Relaxed surfaces of Ti6IrGa (Pm-3)

Miller indices refer to the conventional cell with roughly a = 5.0 Å. A slab's termination, or an adsorbate's site, needn't be the most stable one. Unless it was free, the lattice is the bulk crystal's, which may come from another functional.

A (100) slab with GaTi4 beyond the crystal's formula (3 Ga, 2 Ir and 16 Ti atoms), relaxed in PBEsol:
21
Lattice="4.9779 0 0 0 4.9779 0 0 0 27.1945" pbc="T T F"
Ti 0 2.489 7.409
Ga 2.489 2.489 8.56
Ti 1.186 0 8.717
Ti 3.792 0 8.717
Ti 0 2.489 9.815
Ir 0 0 11.127
Ti 2.489 1.217 11.113
Ti 2.489 3.761 11.113
Ti 0 2.489 12.31
Ti 1.212 0 13.597
Ti 3.766 0 13.597
Ga 2.489 2.489 13.597
Ti 0 2.489 14.885
Ir 0 0 16.068
Ti 2.489 1.217 16.082
Ti 2.489 3.761 16.082
Ti 0 2.489 17.379
Ti 1.186 0 18.477
Ti 3.792 0 18.477
Ga 2.489 2.489 18.635
Ti 0 2.489 19.786

A (100) slab with Ga2Ti6 beyond the crystal's formula (6 Ga, 4 Ir and 30 Ti atoms), relaxed in PBEsol:
40
Lattice="7.0399 0 0 0 7.0399 0 0 0 27.1945" pbc="T T F"
Ti 1.76 1.76 7.486
Ga 3.506 0.014 8.602
Ga 0.014 3.506 8.602
Ti 6.188 0.883 8.725
Ti 4.372 2.637 8.725
Ti 2.637 4.372 8.725
Ti 0.883 6.188 8.725
Ti 5.28 5.28 9.681
Ti 1.76 1.76 9.9
Ti 4.457 0.852 11.102
Ti 6.103 2.668 11.102
Ir 3.541 3.541 11.121
Ti 0.852 4.457 11.102
Ti 2.668 6.103 11.102
Ir 7.019 7.019 11.121
Ti 1.76 1.76 12.306
Ti 5.28 5.28 12.332
Ga 3.52 0 13.597
Ti 6.185 0.854 13.597
Ti 4.374 2.665 13.597
Ga 0 3.52 13.597
Ti 2.665 4.374 13.597
Ti 0.854 6.185 13.597
Ti 1.76 1.76 14.862
Ti 5.28 5.28 14.889
Ir 0.021 0.021 16.074
Ti 4.372 0.937 16.092
Ti 6.187 2.583 16.092
Ir 3.499 3.499 16.074
Ti 0.937 4.372 16.092
Ti 2.583 6.187 16.092
Ti 5.28 5.28 17.295
Ti 1.76 1.76 17.514
Ti 6.157 0.852 18.469
Ti 4.403 2.668 18.469
Ti 2.668 4.403 18.469
Ti 0.852 6.157 18.469
Ga 7.026 3.534 18.592
Ga 3.534 7.026 18.592
Ti 5.28 5.28 19.708

A (100) slab with GaTi2 beyond the crystal's formula (3 Ga, 2 Ir and 14 Ti atoms), relaxed in PBEsol:
19
Lattice="4.9779 0 0 0 4.9779 0 0 0 24.6559" pbc="T T F"
Ga 2.489 2.489 7.368
Ti 1.291 0 7.503
Ti 3.687 0 7.503
Ti 0 2.489 8.497
Ir 0 0 9.844
Ti 2.489 1.238 9.842
Ti 2.489 3.74 9.842
Ti 0 2.489 11.057
Ti 1.21 0 12.328
Ti 3.768 0 12.328
Ga 2.489 2.489 12.328
Ti 0 2.489 13.599
Ir 0 0 14.812
Ti 2.489 1.238 14.814
Ti 2.489 3.74 14.814
Ti 0 2.489 16.159
Ti 1.291 0 17.153
Ti 3.687 0 17.153
Ga 2.489 2.489 17.288

A (100) slab (6 Ga, 6 Ir and 36 Ti atoms), relaxed in PBEsol:
48
Lattice="4.9779 0 0 0 9.9559 0 0 0 29.6338" pbc="T T F"
Ga 2.489 7.467 7.44
Ti 0 6.168 7.692
Ti 0 8.766 7.692
Ti 2.489 4.984 8.685
Ti 2.489 9.949 8.685
Ir 0 0.03 9.812
Ir 0 4.948 9.812
Ti 1.235 2.489 9.861
Ti 3.743 2.489 9.861
Ti 1.231 7.467 9.884
Ti 3.747 7.467 9.884
Ti 2.489 -0.001 11.056
Ti 2.489 4.979 11.056
Ti 0 1.228 12.308
Ga 2.489 2.489 12.309
Ti 0 3.75 12.308
Ti 0 6.193 12.374
Ga 2.489 7.467 12.364
Ti 0 8.741 12.374
Ti 2.489 0.011 13.577
Ti 2.489 4.967 13.577
Ir 0 0 14.817
Ti 1.223 2.489 14.788
Ti 3.755 2.489 14.788
Ir 0 4.978 14.817
Ti 1.223 7.467 14.845
Ti 3.755 7.467 14.845
Ti 2.489 4.989 16.057
Ti 2.489 9.945 16.057
Ti 0 1.215 17.26
Ga 2.489 2.489 17.27
Ti 0 3.763 17.26
Ti 0 6.206 17.326
Ga 2.489 7.467 17.325
Ti 0 8.728 17.326
Ti 2.489 0.001 18.577
Ti 2.489 4.977 18.577
Ti 1.231 2.489 19.75
Ti 3.747 2.489 19.75
Ir 0 5.008 19.822
Ti 1.235 7.467 19.773
Ti 3.743 7.467 19.773
Ir 0 9.926 19.822
Ti 2.489 0.007 20.949
Ti 2.489 4.971 20.949
Ti 0 1.19 21.942
Ti 0 3.788 21.942
Ga 2.489 2.489 22.194

A (100) slab with Ir2Ti4 beyond the crystal's formula (4 Ga, 6 Ir and 28 Ti atoms), relaxed in PBEsol:
38
Lattice="4.9779 0 0 0 9.9559 0 0 0 24.6559" pbc="T T F"
Ga 2.489 7.467 7.374
Ti 0 1.304 7.477
Ir 2.489 2.489 7.497
Ti 0 3.674 7.477
Ti 0 6.289 7.483
Ti 0 8.645 7.483
Ti 2.489 0.117 8.456
Ti 2.489 4.861 8.456
Ir 0 0.005 9.835
Ti 1.245 2.489 9.827
Ti 3.733 2.489 9.827
Ir 0 4.973 9.835
Ti 1.226 7.467 9.834
Ti 3.752 7.467 9.834
Ti 2.489 4.983 11.049
Ti 2.489 9.951 11.049
Ti 0 1.204 12.306
Ga 2.489 2.489 12.323
Ti 0 3.774 12.306
Ga 2.489 7.467 12.333
Ti 0 6.182 12.35
Ti 0 8.752 12.35
Ti 2.489 0.005 13.607
Ti 2.489 4.973 13.607
Ti 1.226 2.489 14.822
Ti 3.752 2.489 14.822
Ir 0 4.983 14.821
Ti 1.245 7.467 14.829
Ti 3.733 7.467 14.829
Ir 0 9.951 14.821
Ti 2.489 5.095 16.2
Ti 2.489 9.839 16.2
Ti 0 1.311 17.173
Ti 0 3.667 17.173
Ti 0 6.282 17.179
Ir 2.489 7.467 17.159
Ti 0 8.652 17.179
Ga 2.489 2.489 17.282

A (100) slab with Ga4Ti2 beyond the crystal's formula (8 Ga, 4 Ir and 26 Ti atoms), relaxed in PBEsol:
38
Lattice="7.0399 0 0 0 7.0399 0 0 0 24.6559" pbc="T T F"
Ti 2.518 4.522 7.325
Ga 3.44 0.08 7.391
Ga 6.96 3.599 7.391
Ti 0.912 6.128 7.547
Ti 4.282 2.758 7.605
Ga 6.129 0.911 7.699
Ti 1.714 1.81 8.476
Ti 5.23 5.326 8.476
Ir 3.505 3.535 9.831
Ti 0.896 4.374 9.834
Ti 2.666 6.144 9.834
Ti 4.383 0.923 9.871
Ti 6.117 2.657 9.871
Ir 0.038 7.001 9.906
Ti 1.724 1.75 11.054
Ti 5.29 5.316 11.054
Ga 3.52 0 12.328
Ti 6.166 0.874 12.339
Ga 0 3.52 12.328
Ti 2.676 4.364 12.295
Ti 0.874 6.166 12.317
Ti 4.364 2.676 12.361
Ti 1.75 1.724 13.602
Ti 5.316 5.29 13.602
Ir 7.001 0.038 14.749
Ti 4.374 0.896 14.822
Ti 6.144 2.666 14.822
Ir 3.535 3.505 14.825
Ti 0.923 4.383 14.785
Ti 2.657 6.117 14.785
Ti 1.81 1.714 16.18
Ti 5.326 5.23 16.18
Ga 0.911 6.129 16.957
Ti 6.128 0.912 17.109
Ti 2.758 4.282 17.05
Ti 4.522 2.518 17.331
Ga 0.08 3.44 17.265
Ga 3.599 6.96 17.265

A (100) slab with Ga4Ti6 beyond the crystal's formula (8 Ga, 4 Ir and 30 Ti atoms), relaxed in PBEsol:
42
Lattice="4.9779 0 0 0 9.9559 0 0 0 27.1945" pbc="T T F"
Ga 2.489 0 7.375
Ti 2.489 4.978 7.441
Ti 0 1.199 8.615
Ga 2.489 2.525 8.611
Ga 2.489 7.431 8.611
Ti 0 8.757 8.615
Ti 0 3.773 8.767
Ti 0 6.183 8.767
Ti 2.489 0 9.891
Ti 2.489 4.978 9.868
Ir 0 0 11.06
Ti 1.22 2.456 11.106
Ti 3.758 2.456 11.106
Ti 1.22 7.5 11.106
Ti 3.758 7.5 11.106
Ir 0 4.978 11.15
Ti 2.489 4.978 12.33
Ti 2.489 0 12.354
Ti 0 1.198 13.597
Ga 2.489 2.491 13.597
Ti 0 3.752 13.597
Ti 0 6.204 13.597
Ga 2.489 7.465 13.597
Ti 0 8.758 13.597
Ti 2.489 0 14.841
Ti 2.489 4.978 14.864
Ir 0 4.978 16.044
Ir 0 0 16.135
Ti 1.22 2.456 16.089
Ti 3.758 2.456 16.089
Ti 1.22 7.5 16.089
Ti 3.758 7.5 16.089
Ti 2.489 0 17.304
Ti 2.489 4.978 17.326
Ti 0 3.773 18.428
Ti 0 6.183 18.428
Ti 0 1.199 18.579
Ga 2.489 2.525 18.584
Ga 2.489 7.431 18.584
Ti 0 8.757 18.579
Ga 2.489 0 19.82
Ti 2.489 4.978 19.754

A (100) slab with Ga3Ti8 beyond the crystal's formula (4 Ga, 1 Ir and 14 Ti atoms), relaxed in PBEsol:
19
Lattice="4.9779 0 0 0 4.9779 0 0 0 24.6559" pbc="T T F"
Ga 0 0 7.337
Ti 2.489 1.202 7.446
Ti 2.489 3.776 7.446
Ti 0 2.489 8.454
Ga 2.489 2.489 9.837
Ti 1.229 0 9.876
Ti 3.749 0 9.876
Ti 0 2.489 11.087
Ir 0 0 12.328
Ti 2.489 1.225 12.328
Ti 2.489 3.753 12.328
Ti 0 2.489 13.569
Ti 1.229 0 14.779
Ti 3.749 0 14.779
Ga 2.489 2.489 14.819
Ti 0 2.489 16.202
Ti 2.489 1.202 17.209
Ti 2.489 3.776 17.209
Ga 0 0 17.319

A (100) slab with Ga6 beyond the crystal's formula (10 Ga, 4 Ir and 24 Ti atoms), relaxed in PBEsol:
38
Lattice="4.9779 0 0 0 9.9559 0 0 0 24.6559" pbc="T T F"
Ga 2.489 2.489 7.377
Ga 2.489 7.467 7.377
Ti 1.235 0 7.475
Ti 3.743 4.978 7.475
Ga 3.722 0 7.71
Ga 1.256 4.978 7.71
Ti 0 2.489 8.427
Ti 0 7.467 8.427
Ir 0.074 0 9.878
Ti 2.485 1.235 9.855
Ti 2.493 3.743 9.855
Ir 4.904 4.978 9.878
Ti 2.493 6.213 9.855
Ti 2.485 8.721 9.855
Ti 0 2.489 11.029
Ti 0 7.467 11.029
Ti 1.206 0 12.319
Ti 3.772 0 12.337
Ga 2.489 2.489 12.328
Ti 1.206 4.978 12.337
Ti 3.772 4.978 12.319
Ga 2.489 7.467 12.328
Ti 0 2.489 13.627
Ti 0 7.467 13.627
Ir 4.904 0 14.778
Ti 2.493 1.235 14.801
Ti 2.485 3.743 14.801
Ir 0.074 4.978 14.778
Ti 2.485 6.213 14.801
Ti 2.493 8.721 14.801
Ti 0 2.489 16.229
Ti 0 7.467 16.229
Ga 1.256 0 16.946
Ga 3.722 4.978 16.946
Ti 3.743 0 17.181
Ti 1.235 4.978 17.181
Ga 2.489 2.489 17.279
Ga 2.489 7.467 17.279

A (100) slab with Ga9IrTi4 beyond the crystal's formula (12 Ga, 4 Ir and 22 Ti atoms), relaxed in PBEsol:
38
Lattice="7.0399 0 0 0 7.0399 0 0 0 24.6559" pbc="T T F"
Ga 3.478 0.062 7.375
Ga 6.978 3.562 7.375
Ti 0.874 6.166 7.464
Ga 6.139 0.9 7.559
Ga 4.374 2.666 7.693
Ga 2.666 4.374 7.69
Ti 1.723 1.73 8.451
Ti 5.31 5.317 8.451
Ti 0.853 4.377 9.799
Ti 2.663 6.187 9.799
Ir 0.038 7.002 9.835
Ti 4.446 0.899 9.885
Ti 6.14 2.593 9.885
Ir 3.52 3.52 9.987
Ti 1.772 1.776 11.031
Ti 5.264 5.268 11.031
Ti 0.832 6.208 12.245
Ga 3.52 0 12.328
Ga 0 3.52 12.328
Ti 2.64 4.399 12.26
Ti 6.208 0.832 12.41
Ti 4.399 2.64 12.396
Ti 1.776 1.772 13.625
Ti 5.268 5.264 13.625
Ir 3.52 3.52 14.669
Ir 7.002 0.038 14.821
Ti 0.899 4.446 14.771
Ti 2.593 6.14 14.771
Ti 4.377 0.853 14.857
Ti 6.187 2.663 14.857
Ti 1.73 1.723 16.205
Ti 5.317 5.31 16.205
Ga 4.374 2.666 16.966
Ga 2.666 4.374 16.963
Ga 0.9 6.139 17.097
Ti 6.166 0.874 17.192
Ga 0.062 3.478 17.281
Ga 3.562 6.978 17.281
